Relaxed structures: C2/m Al2O3(100) on P3121 BaZnO2(01-12)

4 cells of Al2O3(100) on 1 of BaZnO2(01-12), with [001] along [2-1-10]; the film is strained by +4.8% and +4.5% in the plane and −4.6% along its normal. The learned potential PET-MAD placed the film on the substrate, for up to three pairs of terminations. DFT then relaxed up to 6 Å on each side of the interface, with the rest of the substrate held and the rest of the film rigid, and the same atoms of each slab alone.

The interface (64 Al, 21 Ba, 138 O and 21 Zn atoms), relaxed in r2SCAN+rVV10:
244
Lattice="5.8628 0 0 0 12.1664 0 0 0 53.76" pbc="T T F"
O 5.494 4.646 6.815
O 2.184 8.601 7.136
Ba 0.951 2.705 7.602
Ba 0.938 6.504 7.713
O 4.271 2.102 7.904
Zn 3.776 8.876 7.895
Ba 0.9 10.531 7.944
Zn 4.161 4.153 7.981
Zn 3.622 0.426 8.128
O 4.136 10.837 8.098
O 2.493 4.559 8.801
O 5.131 8.227 8.982
O 1.939 0.644 9.185
O 5.36 4.191 9.821
Zn 1.229 4.691 10.377
O 1.283 10.137 10.516
Ba 3.809 2.365 10.621
Ba 3.975 6.27 10.609
Zn 0.51 8.388 10.585
O 1.332 6.688 10.721
Ba 3.903 10.457 10.742
Zn 1.193 12.135 10.815
O 5.353 0.359 11.584
O 2.119 3.97 11.92
O 5.044 8.648 12.118
O 2.423 0.03 12.452
Zn 4.147 0.458 13.174
O 4.259 5.894 13.268
Ba 1.014 2.089 13.436
Zn 3.432 4.169 13.402
Ba 1.014 6.25 13.367
Ba 0.904 10.252 13.402
O 4.259 2.444 13.535
Zn 4.147 7.881 13.629
O 2.423 8.308 14.351
O 5.044 11.857 14.685
O 2.112 4.41 14.914
O 5.354 7.959 15.249
Zn 1.215 8.387 15.971
O 1.328 1.656 16.064
Ba 3.945 2.012 16.163
Ba 3.836 6.015 16.198
Ba 3.945 10.017 16.233
Zn 0.501 12.098 16.198
O 1.328 10.373 16.332
Zn 1.215 3.643 16.425
O 5.354 4.071 17.147
O 2.112 7.619 17.482
O 5.044 0.172 17.711
O 2.423 3.721 18.045
Zn 4.147 4.149 18.767
O 4.259 9.585 18.861
Ba 0.904 1.777 18.994
Ba 1.014 5.78 19.029
Zn 3.432 7.86 18.994
Ba 1.014 9.941 18.96
O 4.259 6.135 19.128
Zn 4.147 11.572 19.222
O 2.423 11.999 19.944
O 5.044 3.382 20.278
O 2.064 8.145 20.406
O 5.373 11.611 20.884
Zn 1.254 12.045 21.557
Ba 4 1.616 21.692
O 1.224 5.465 21.67
Ba 3.766 9.691 21.654
O 1.276 1.807 21.759
Zn 1.174 7.423 21.913
Zn 0.92 3.635 22.012
Ba 4.064 5.556 21.975
O 5.392 8.06 22.68
O 2.255 11.494 23.197
O 2.418 7.723 23.422
O 2.59 3.592 23.623
O 5.558 3.646 23.598
Zn 4.113 8.001 24.26
Ba 1.17 1.584 24.452
Zn 4.077 2.97 24.52
Ba 1.032 9.537 24.451
Ba 1.203 5.612 24.595
Zn 3.548 11.534 24.656
O 4.423 1.06 24.969
O 4.338 9.842 25.055
O 4.666 6.515 25.208
O 2.838 11.768 26.616
O 0.199 8.537 26.829
Al 4.372 0.855 26.879
O 5.767 2.396 26.948
O 3.155 2.457 26.915
Al 4.363 6.651 26.941
Al 4.651 9.71 26.892
O 5.654 11.466 26.878
O 3.112 5.222 27.044
O 3.28 8.294 26.962
O 5.772 5.188 27.12
Al 4.47 3.823 27.292
Al 1.416 11.508 27.673
Al 1.533 2.347 27.777
Al 1.687 8.425 27.771
Al 1.521 5.313 27.907
O 1.634 10 28.619
O 1.511 0.822 28.658
O 1.582 6.893 28.678
O 4.386 0.798 28.804
O 1.563 3.787 28.769
O 4.49 6.841 28.846
O 4.458 9.905 28.763
O 4.436 3.798 29.061
Al 4.495 8.391 29.724
Al 4.464 11.421 29.703
Al 4.458 2.234 29.87
Al 4.488 5.379 29.867
Al 1.432 0.781 30.495
Al 1.403 3.803 30.546
Al 1.458 6.899 30.502
O 0.26 8.425 30.494
Al 1.451 9.949 30.463
O 0.226 11.438 30.493
O 0.222 2.269 30.605
O 0.266 5.368 30.566
O 2.879 8.401 30.617
O 2.864 11.43 30.627
O 2.829 2.268 30.667
O 2.856 5.382 30.659
O 1.623 0.795 32.367
O 1.623 3.837 32.367
O 1.623 6.878 32.367
O 1.623 9.92 32.367
O 4.228 0.782 32.478
Al 3.034 2.302 32.519
O 4.228 3.824 32.478
Al 3.034 5.343 32.519
O 4.228 6.866 32.478
Al 3.034 8.385 32.519
O 4.228 9.907 32.478
Al 3.034 11.427 32.519
Al 0.002 0.784 33.199
Al 0.002 3.826 33.199
Al 0.002 6.867 33.199
Al 0.002 9.909 33.199
O 0.061 2.306 34.112
O 0.061 5.347 34.112
O 0.061 8.389 34.112
O 0.061 11.431 34.112
O 2.915 2.31 34.347
O 2.915 5.351 34.347
O 2.915 8.393 34.347
O 2.915 11.434 34.347
Al 2.971 0.79 35.264
Al 2.971 3.831 35.264
Al 2.971 6.873 35.264
Al 2.971 9.914 35.264
Al 5.801 2.31 35.94
Al 5.801 5.351 35.94
Al 5.801 8.393 35.94
Al 5.801 11.434 35.94
O 4.608 0.789 35.989
O 4.608 3.831 35.989
O 4.608 6.872 35.989
O 4.608 9.914 35.989
O 1.349 0.782 36.092
O 1.349 3.824 36.092
O 1.349 6.865 36.092
O 1.349 9.907 36.092
O 0.134 2.316 37.809
O 0.134 5.357 37.809
O 0.134 8.399 37.809
O 0.134 11.441 37.809
O 2.739 2.303 37.92
O 2.739 5.345 37.92
O 2.739 8.386 37.92
O 2.739 11.428 37.92
Al 1.545 0.781 37.961
Al 1.545 3.822 37.961
Al 1.545 6.864 37.961
Al 1.545 9.906 37.961
Al 4.375 2.305 38.641
Al 4.375 5.346 38.641
Al 4.375 8.388 38.641
Al 4.375 11.43 38.641
O 4.435 0.785 39.554
O 4.435 3.826 39.554
O 4.435 6.868 39.554
O 4.435 9.91 39.554
O 1.425 0.789 39.789
O 1.425 3.83 39.789
O 1.425 6.872 39.789
O 1.425 9.914 39.789
Al 1.482 2.311 40.705
Al 1.482 5.352 40.705
Al 1.482 8.394 40.705
Al 1.482 11.435 40.705
Al 4.312 0.789 41.382
O 3.118 2.31 41.431
Al 4.312 3.83 41.382
O 3.118 5.351 41.431
Al 4.312 6.872 41.382
O 3.118 8.393 41.431
Al 4.312 9.914 41.382
O 3.118 11.435 41.431
O 5.722 2.303 41.533
O 5.722 5.345 41.533
O 5.722 8.386 41.533
O 5.722 11.428 41.533
O 4.491 0.783 43.246
O 4.491 3.824 43.246
O 4.491 6.866 43.246
O 4.491 9.907 43.246
O 1.204 0.778 43.331
O 1.204 3.82 43.331
O 1.204 6.862 43.331
O 1.204 9.903 43.331
Al 0.026 2.3 43.426
Al 0.026 5.341 43.426
Al 0.026 8.383 43.426
Al 0.026 11.424 43.426
Al 2.846 0.781 44.013
Al 2.846 3.823 44.013
Al 2.846 6.865 44.013
Al 2.846 9.906 44.013
O 2.879 2.303 44.908
O 2.879 5.344 44.908
O 2.879 8.386 44.908
O 2.879 11.427 44.908
O 5.775 2.303 45.284
O 5.775 5.344 45.284
O 5.775 8.386 45.284
O 5.775 11.427 45.284
Al 5.789 0.782 46.227
Al 5.789 3.823 46.227
Al 5.789 6.865 46.227
Al 5.789 9.907 46.227
Al 2.867 2.306 46.71
Al 2.867 5.348 46.71
Al 2.867 8.39 46.71
Al 2.867 11.431 46.71
O 1.616 0.784 46.938
O 1.616 3.825 46.938
O 1.616 6.867 46.938
O 1.616 9.908 46.938
O 4.106 0.784 46.952
O 4.106 3.826 46.952
O 4.106 6.867 46.952
O 4.106 9.909 46.952

The strained slab of C2/m Al2O3(100) alone (64 Al and 96 O atoms), relaxed in r2SCAN+rVV10:
160
Lattice="5.8628 0 0 0 12.1664 0 0 0 33.6" pbc="T T F"
O 3.225 2.313 6.801
O 5.721 2.313 6.819
O 3.225 5.354 6.801
O 5.721 5.355 6.818
O 3.225 8.396 6.801
O 5.721 8.396 6.818
O 3.225 11.438 6.801
O 5.721 11.438 6.818
Al 4.468 0.792 7.04
Al 4.468 3.834 7.04
Al 4.468 6.876 7.04
Al 4.468 9.917 7.04
Al 1.545 2.313 7.528
Al 1.545 5.355 7.528
Al 1.544 8.396 7.528
Al 1.545 11.438 7.528
O 1.559 0.792 8.472
O 1.559 3.834 8.472
O 1.559 6.876 8.473
O 1.559 9.917 8.472
O 4.451 0.793 8.84
O 4.451 3.834 8.839
O 4.451 6.876 8.839
O 4.451 9.918 8.84
Al 4.488 2.314 9.737
Al 4.488 5.356 9.737
Al 4.488 8.397 9.737
Al 4.488 11.439 9.737
Al 1.448 0.793 10.329
Al 1.449 3.834 10.329
Al 1.448 6.876 10.329
Al 1.448 9.918 10.329
O 0.268 2.314 10.413
O 0.269 5.356 10.412
O 0.268 8.397 10.412
O 0.268 11.439 10.412
O 2.844 2.311 10.503
O 2.844 5.353 10.503
O 2.844 8.394 10.503
O 2.844 11.436 10.503
O 1.614 0.797 12.218
O 1.614 3.838 12.218
O 1.614 6.88 12.218
O 1.614 9.921 12.218
O 4.219 0.784 12.329
O 4.219 3.826 12.329
O 4.219 6.867 12.329
O 4.219 9.909 12.329
Al 3.025 2.303 12.37
Al 3.025 5.345 12.37
Al 3.025 8.386 12.37
Al 3.025 11.428 12.37
Al 5.856 0.786 13.05
Al 5.856 3.827 13.05
Al 5.856 6.869 13.05
Al 5.856 9.91 13.05
O 0.052 2.307 13.963
O 0.052 5.349 13.963
O 0.052 8.39 13.963
O 0.052 11.432 13.963
O 2.906 2.311 14.198
O 2.906 5.353 14.198
O 2.906 8.394 14.198
O 2.906 11.436 14.198
Al 2.962 0.791 15.114
Al 2.962 3.833 15.114
Al 2.962 6.874 15.114
Al 2.962 9.916 15.114
O 4.599 0.791 15.84
Al 5.792 2.311 15.791
O 4.599 3.832 15.84
Al 5.792 5.353 15.791
O 4.599 6.874 15.84
Al 5.792 8.394 15.791
O 4.599 9.915 15.84
Al 5.792 11.436 15.791
O 1.34 0.784 15.943
O 1.34 3.825 15.943
O 1.34 6.867 15.943
O 1.34 9.909 15.943
O 0.125 2.317 17.659
O 0.125 5.359 17.659
O 0.125 8.401 17.659
O 0.125 11.442 17.659
Al 1.536 0.782 17.811
O 2.729 2.305 17.771
Al 1.536 3.824 17.811
O 2.729 5.346 17.771
Al 1.536 6.866 17.811
O 2.729 8.388 17.771
Al 1.536 9.907 17.811
O 2.729 11.43 17.771
Al 4.366 2.306 18.491
Al 4.366 5.348 18.491
Al 4.366 8.39 18.491
Al 4.366 11.431 18.491
O 4.426 0.786 19.405
O 4.426 3.828 19.405
O 4.426 6.87 19.405
O 4.426 9.911 19.405
O 1.416 0.79 19.64
O 1.416 3.832 19.64
O 1.416 6.874 19.64
O 1.416 9.915 19.64
Al 1.473 2.312 20.556
Al 1.473 5.354 20.556
Al 1.473 8.395 20.556
Al 1.473 11.437 20.556
Al 4.303 0.79 21.232
Al 4.303 3.832 21.232
Al 4.303 6.874 21.232
Al 4.303 9.915 21.232
O 3.109 2.311 21.281
O 3.109 5.353 21.281
O 3.109 8.395 21.281
O 3.109 11.436 21.281
O 5.713 2.305 21.384
O 5.713 5.346 21.384
O 5.713 8.388 21.384
O 5.713 11.43 21.384
O 4.482 0.784 23.096
O 4.482 3.826 23.096
O 4.482 6.867 23.096
O 4.482 9.909 23.096
O 1.195 0.78 23.182
O 1.195 3.822 23.182
O 1.195 6.863 23.182
O 1.195 9.905 23.182
Al 0.017 2.301 23.277
Al 0.017 5.343 23.277
Al 0.017 8.384 23.277
Al 0.017 11.426 23.277
Al 2.837 0.783 23.863
Al 2.837 3.825 23.863
Al 2.837 6.866 23.863
Al 2.837 9.908 23.863
O 2.87 2.304 24.758
O 2.87 5.346 24.758
O 2.87 8.387 24.758
O 2.87 11.429 24.758
O 5.766 2.304 25.135
O 5.766 5.346 25.135
O 5.766 8.387 25.135
O 5.766 11.429 25.135
Al 5.78 0.783 26.078
Al 5.78 3.825 26.078
Al 5.78 6.867 26.078
Al 5.78 9.908 26.078
Al 2.858 2.308 26.561
Al 2.858 5.35 26.561
Al 2.858 8.391 26.561
Al 2.858 11.433 26.561
O 1.607 0.785 26.789
O 4.097 0.786 26.802
O 1.607 3.827 26.789
O 4.097 3.827 26.802
O 1.607 6.868 26.789
O 4.097 6.869 26.802
O 1.607 9.91 26.789
O 4.097 9.91 26.802
